Relaxed structures from a DFT study of the reaction Si-O + HBr → Si-Br + H-O of one molecule with one Si-O bond in organosilicate glass (SiCOH) with one methyl group to each Si (modelled as Si22C22O33H66)

They can include metastable forms, forms that only their symmetry keeps from distorting, and reference structures, such as a clean host or a free molecule. Many lattices were held, and may come from another functional. Learned potentials proposed many of the starting structures, and made any amorphous part.

A cell of the film with the gas or its products, at a minimum along the reaction's path (1 Br, 22 C, 67 H, 33 O and 22 Si atoms), relaxed in r2SCAN+rVV10:
145
Lattice="11.9226 0.101 -0.072 0.0994 11.7058 -0.0318 -0.0716 -0.0326 11.9666" pbc="T T T"
O 4.136 4.965 -0.008
O 1.892 3.59 0.286
O 6.084 0.589 0.832
Si 4.475 0.819 0.768
O 4.153 2.39 0.837
Si 9.76 10.64 0.784
Si 3.39 3.821 0.898
O 6.966 3.963 0.925
O 10.237 0.446 0.955
H 7.494 7.087 0.966
H 11.84 5.832 1.107
Si 11.466 1.477 1.198
H 4.164 8.781 1.276
O 8.202 10.652 1.273
H 3.012 7.443 1.399
H 2.442 9.124 1.42
H 11.735 9.324 1.464
O 10.85 2.933 1.57
H 5.949 6.775 1.773
C 3.239 8.452 1.761
H 10.23 8.463 1.817
C 10.707 9.448 1.823
C 7.035 6.685 1.872
Si 7.157 11.684 1.969
O 3.824 0.093 2.069
Si 7.517 4.933 2.132
H 8.491 1.961 2.215
O 9.135 4.803 2.178
C 11.823 5.572 2.17
H 1.16 11.5 2.385
Si 10.615 4.231 2.512
H 0.911 5.177 2.531
C 0.634 0.779 2.629
C 3.392 4.417 2.636
H 3.06 5.453 2.737
H 11.554 6.473 2.734
H 7.342 7.304 2.721
H 1.475 1.463 2.788
C 7.964 1.3 2.906
H 10.747 9.79 2.864
H 4.418 4.367 3.018
O 6.175 10.889 3.02
H 2.765 3.789 3.277
Si 4.64 11.322 3.43
H 7.28 1.911 3.502
O 6.913 4.367 3.539
H 0.067 0.722 3.566
H 8.708 0.855 3.578
Si 3.422 8.536 3.596
O 3.817 10.073 4.03
O 10.732 3.737 4.062
O 4.67 7.578 4.052
H 1.04 8.696 4.165
H 4.977 1.896 4.256
H 1.631 7.041 4.419
C 1.886 8.1 4.528
C 4.53 0.992 4.683
H 3.502 1.234 4.974
H 11.159 7.646 5.008
Si 7.169 4.841 5.086
O 6.721 6.393 5.223
O 8.757 4.833 5.407
Si 5.403 7.304 5.478
H 5.086 0.733 5.591
Si 10.145 4.005 5.555
H 9.499 7.569 5.631
H 2.002 8.307 5.598
H 6.528 9.468 5.649
H 9.245 1.737 5.853
H 5.216 3.638 5.931
C 10.55 7.703 5.913
H 6.694 2.699 6.182
C 6.269 3.708 6.215
H 10.67 8.7 6.346
C 5.894 8.87 6.313
C 9.872 2.415 6.441
O 11.18 4.949 6.39
O 4.353 6.425 6.36
H 0.249 11.573 6.429
H 5.013 9.471 6.561
H 1.999 11.505 6.629
H 10.813 1.905 6.657
Si 11.025 6.398 7.126
C 0.963 0.043 7.173
H 6.322 4.062 7.249
H 6.455 8.667 7.231
H 0.978 1.111 7.42
H 9.365 2.598 7.396
H 2.155 4.484 7.396
H 3.735 3.681 7.524
H 8.431 11.306 7.836
H 3.926 1.191 7.884
Si 3.94 6.089 7.887
O 0.519 6.601 7.941
C 3.098 4.458 7.953
H 3.975 11.133 7.968
O 1.106 9.146 8.171
O 9.876 6.251 8.281
O 2.994 7.298 8.427
C 4.082 0.345 8.561
Si 0.835 10.682 8.63
H 5.138 0.329 8.839
O 5.291 6.056 8.797
Si 1.444 7.665 8.751
C 8.423 11.279 8.931
H 2.879 4.152 8.979
O 9.806 8.781 8.973
O 7.606 7.334 9.095
O 11.251 10.954 9.139
H 11.457 3.256 9.202
H 8.341 0.605 9.328
Si 9.219 7.303 9.33
H 7.478 10.826 9.252
H 0.764 4.413 9.412
Si 9.836 10.295 9.579
H 9.052 3.468 9.828
O 1.881 11.044 9.828
Si 6.315 6.712 9.868
Si 2.968 0.441 10.038
C 0.125 3.74 9.989
Br 5.745 2.759 10.063
O 2.278 1.916 10.186
H 5.01 8.745 10.176
H 11.358 4.462 10.493
C 1.244 7.644 10.583
O 6.905 5.505 10.792
C 5.458 8.004 10.848
C 8.8 3.294 10.878
H 0.331 8.15 10.911
H 4.267 4.691 11.043
H 1.263 6.631 11
H 2.089 8.194 11.012
H 8.789 2.213 11.065
Si 1.126 2.655 11.081
C 9.667 6.868 11.065
H 10.745 6.968 11.208
O 9.752 10.16 11.196
Si 7.151 3.99 11.29
H 9.389 5.85 11.331
O 3.778 0.109 11.409
H 4.653 7.548 11.432
H 9.585 3.712 11.511
H 6.13 8.53 11.534
O 0.246 1.497 11.813
H 9.181 7.549 11.769

A cell of the film after the reaction (1 Br, 22 C, 67 H, 33 O and 22 Si atoms), relaxed in r2SCAN+rVV10:
145
Lattice="11.9226 0.101 -0.072 0.0994 11.7058 -0.0318 -0.0716 -0.0326 11.9666" pbc="T T T"
O 1.929 3.727 0.159
O 4.139 5.057 0.358
H 5.068 5.1 0.629
Si 9.783 10.694 0.743
O 6.073 0.653 0.833
Si 4.458 0.842 0.774
O 4.095 2.403 0.85
O 10.29 0.491 0.903
O 6.82 4.139 0.894
Si 3.308 3.812 1.021
H 7.628 7.144 0.976
H 11.689 5.925 1.053
Si 11.552 1.466 1.215
H 4.078 8.785 1.202
O 8.218 10.729 1.207
H 3.014 7.381 1.375
H 2.347 9.028 1.407
H 11.714 9.322 1.453
O 10.982 2.944 1.564
C 3.192 8.406 1.721
H 10.177 8.523 1.811
C 10.69 9.49 1.806
C 7.223 6.781 1.923
Si 7.164 11.724 1.94
H 6.152 7.011 1.956
O 3.828 0.103 2.078
O 9.111 4.661 2.114
Si 7.526 4.978 2.128
C 11.729 5.662 2.115
H 8.517 1.984 2.207
H 0.845 5.348 2.44
H 1.11 11.401 2.438
Si 10.634 4.231 2.48
C 0.618 0.694 2.689
H 11.411 6.537 2.691
H 7.69 7.344 2.739
C 3.084 4.111 2.832
H 10.738 9.842 2.842
H 1.479 1.331 2.913
C 7.973 1.329 2.893
O 6.199 10.89 2.978
H 2.85 5.155 3.056
H 2.325 3.478 3.304
H 4.045 3.899 3.318
Si 4.663 11.297 3.415
H 7.293 1.949 3.483
O 6.878 4.422 3.515
Si 3.423 8.503 3.548
H -0.001 0.635 3.592
H 8.706 0.876 3.571
O 10.768 3.769 4.036
O 4.678 7.538 3.982
O 3.844 10.032 3.98
H 1.054 8.676 4.147
H 5.059 1.828 4.324
H 1.64 7.024 4.423
C 1.902 8.084 4.511
C 4.574 0.927 4.713
H 3.552 1.197 5
H 11.192 7.675 4.957
Si 7.17 4.867 5.069
O 6.717 6.415 5.235
O 8.768 4.861 5.333
Si 5.364 7.289 5.438
Si 10.161 4.046 5.52
H 5.11 0.618 5.617
H 9.536 7.671 5.599
H 2.03 8.309 5.576
H 6.381 9.509 5.629
H 9.281 1.77 5.836
C 10.595 7.765 5.868
H 5.241 3.648 5.957
H 6.729 2.707 6.149
C 6.304 3.715 6.205
O 4.298 6.388 6.279
H 10.76 8.761 6.29
C 5.784 8.868 6.289
C 9.893 2.464 6.422
O 11.181 5.004 6.352
H 0.297 11.618 6.402
H 4.875 9.418 6.553
H 2.046 11.511 6.607
H 10.838 1.969 6.656
C 1.013 0.068 7.148
Si 11.021 6.451 7.09
H 6.389 4.061 7.24
H 6.363 8.68 7.199
H 1.05 1.135 7.399
H 9.372 2.654 7.368
H 2.182 4.458 7.423
H 3.759 3.668 7.656
H 3.946 1.105 7.845
Si 3.941 6.105 7.837
H 8.445 11.363 7.819
C 3.112 4.478 8.002
O 0.493 6.625 7.955
H 4.085 11.058 8.045
O 1.107 9.168 8.146
O 9.824 6.314 8.196
O 2.993 7.323 8.358
C 4.138 0.315 8.577
Si 0.86 10.708 8.602
O 5.342 6.15 8.665
Si 1.453 7.688 8.727
H 5.189 0.374 8.865
O 9.839 8.829 8.936
C 8.443 11.324 8.913
H 2.88 4.27 9.05
O 7.607 7.449 9.106
O 11.274 11.008 9.101
H 7.503 10.863 9.235
H 8.358 0.647 9.321
H 11.367 3.024 9.269
H 0.627 4.231 9.254
Si 9.223 7.361 9.285
Si 9.864 10.341 9.544
Si 6.3 6.773 9.806
O 1.904 11.055 9.805
H 9.017 3.395 9.911
C 0.058 3.603 9.943
Si 2.997 0.445 10.029
O 2.325 1.927 10.149
Br 5.677 2.827 10.075
H 4.956 8.778 10.179
H 11.309 4.358 10.433
C 1.299 7.676 10.563
O 6.899 5.562 10.723
C 5.397 8.006 10.821
H 0.385 8.164 10.913
C 8.734 3.299 10.963
H 1.351 6.666 10.985
H 10.82 6.846 11.044
C 9.73 6.867 10.986
H 2.144 8.246 10.967
Si 1.181 2.663 11.051
H 8.685 2.233 11.214
O 9.787 10.197 11.162
Si 7.086 4.051 11.257
H 9.362 5.88 11.262
O 3.777 0.115 11.419
H 4.581 7.512 11.358
H 9.514 3.737 11.586
H 6.046 8.501 11.55
H 9.372 7.587 11.726
O 0.429 1.482 11.89

A cell of the film after the gas was taken out (22 C, 66 H, 33 O and 22 Si atoms), relaxed in r2SCAN+rVV10:
143
Lattice="11.9226 0.101 -0.072 0.0994 11.7058 -0.0318 -0.0716 -0.0326 11.9666" pbc="T T T"
O 4.566 4.763 -0.018
O 2.179 3.665 0.127
O 0.745 1.438 0.243
O 6.136 0.257 0.426
Si 4.55 0.621 0.492
O 4.381 2.223 0.524
Si 3.671 3.665 0.781
Si 10.04 10.616 0.846
O 6.974 4.609 1.083
H 2.993 8.784 1.129
O 8.43 10.657 1.117
O 10.535 0.381 1.204
H 4.608 8.064 1.208
H 3.181 7.037 1.357
Si 11.752 1.406 1.51
H 0.149 5.63 1.515
H 8.03 7.484 1.475
H 8.391 2.067 1.601
C 3.595 8.014 1.625
Si 7.259 11.647 1.645
H 11.912 9.265 1.655
O 11.103 2.863 1.802
H 10.404 8.351 1.766
O 4.044 11.694 1.827
C 10.847 9.341 1.903
O 9.285 4.668 2.313
C 7.833 1.509 2.358
Si 7.758 5.206 2.369
C 7.715 7.046 2.425
C 3.639 4.042 2.582
C 0.055 5.374 2.576
H 6.701 7.396 2.636
H 7.025 2.156 2.715
Si 10.746 4.13 2.745
H 3.281 5.057 2.779
O 6.353 10.88 2.782
H 1.342 11.427 2.809
H 1.043 5.073 2.936
C 0.824 0.718 3.016
H 4.658 3.982 2.981
H 11.678 6.379 3.044
H 10.761 9.601 2.965
H 3.007 3.343 3.139
H 8.513 1.325 3.198
H 1.664 1.393 3.209
H 8.365 7.432 3.218
Si 4.795 11.195 3.198
Si 3.631 8.315 3.447
O 7.018 4.554 3.675
O 4.053 9.874 3.736
H 1.202 8.559 3.842
H 0.206 0.685 3.919
O 4.792 7.373 4.117
H 5.06 1.727 4.19
O 10.742 3.607 4.292
C 2.03 8.031 4.328
H 1.783 6.965 4.361
C 4.616 0.787 4.531
H 3.578 0.99 4.817
H 11.499 7.574 5.167
Si 7.191 4.828 5.272
H 5.153 0.467 5.43
H 9.747 7.376 5.426
H 2.094 8.387 5.363
O 8.767 4.744 5.629
O 6.74 6.355 5.585
Si 5.376 7.232 5.631
H 6.35 9.47 5.647
Si 10.137 3.887 5.777
C 10.704 7.582 5.918
H 9.238 1.613 6.045
H 5.163 3.618 5.96
H 6.599 2.585 6.09
H 0.148 11.394 6.096
C 6.221 3.601 6.239
H 1.904 11.251 6.228
H 10.659 8.585 6.353
C 5.759 8.883 6.36
O 4.247 6.404 6.47
O 11.162 4.83 6.621
H 4.844 9.443 6.582
C 9.821 2.305 6.663
C 1.002 11.582 6.756
H 0.98 0.957 6.945
H 10.742 1.796 6.956
Si 10.987 6.331 7.24
H 6.297 3.838 7.305
H 6.347 8.778 7.277
H 3.729 1.19 7.584
H 9.248 2.504 7.575
H 2.255 4.392 7.829
Si 3.913 6.185 8.046
O 0.969 9.067 8.015
H 3.88 3.719 8.059
O 0.416 6.509 8.18
H 8.285 11.285 8.175
H 4.815 11.563 8.178
O 9.712 6.324 8.262
Si 0.829 10.65 8.336
C 3.204 4.523 8.361
C 4.205 0.787 8.484
O 2.89 7.353 8.516
H 4.969 1.502 8.807
Si 1.333 7.694 8.81
O 5.303 6.392 8.865
O 11.307 11.035 8.96
O 9.928 8.797 9.101
O 7.601 7.595 9.247
C 8.487 11.286 9.251
H 3.01 4.403 9.432
Si 9.199 7.365 9.399
H 5.191 9.512 9.432
O 2.015 11.04 9.377
H 5.994 3.696 9.525
H 8.485 0.622 9.608
Si 10.01 10.331 9.648
H 11.169 2.895 9.699
Si 2.969 0.497 9.819
H 0.184 4.296 9.763
H 7.618 10.86 9.764
Si 6.147 7.304 9.912
O 2.158 1.876 10.107
H 7.676 3.885 10.052
C 11.744 3.583 10.328
C 5.308 8.884 10.32
C 6.657 3.664 10.394
C 1.129 7.88 10.632
H 4.309 8.707 10.729
H 6.646 2.647 10.802
H 0.128 8.208 10.923
H 1.84 8.636 10.985
H 11.064 4.005 11.075
H 10.707 6.511 11.131
C 9.636 6.723 11.07
H 5.879 9.454 11.062
O 3.81 11.695 11.147
Si 1.201 2.588 11.216
H 1.356 6.94 11.15
H 9.097 5.797 11.296
O 6.377 6.412 11.256
O 10.231 10.236 11.255
Si 6.098 4.866 11.675
H 9.388 7.452 11.846
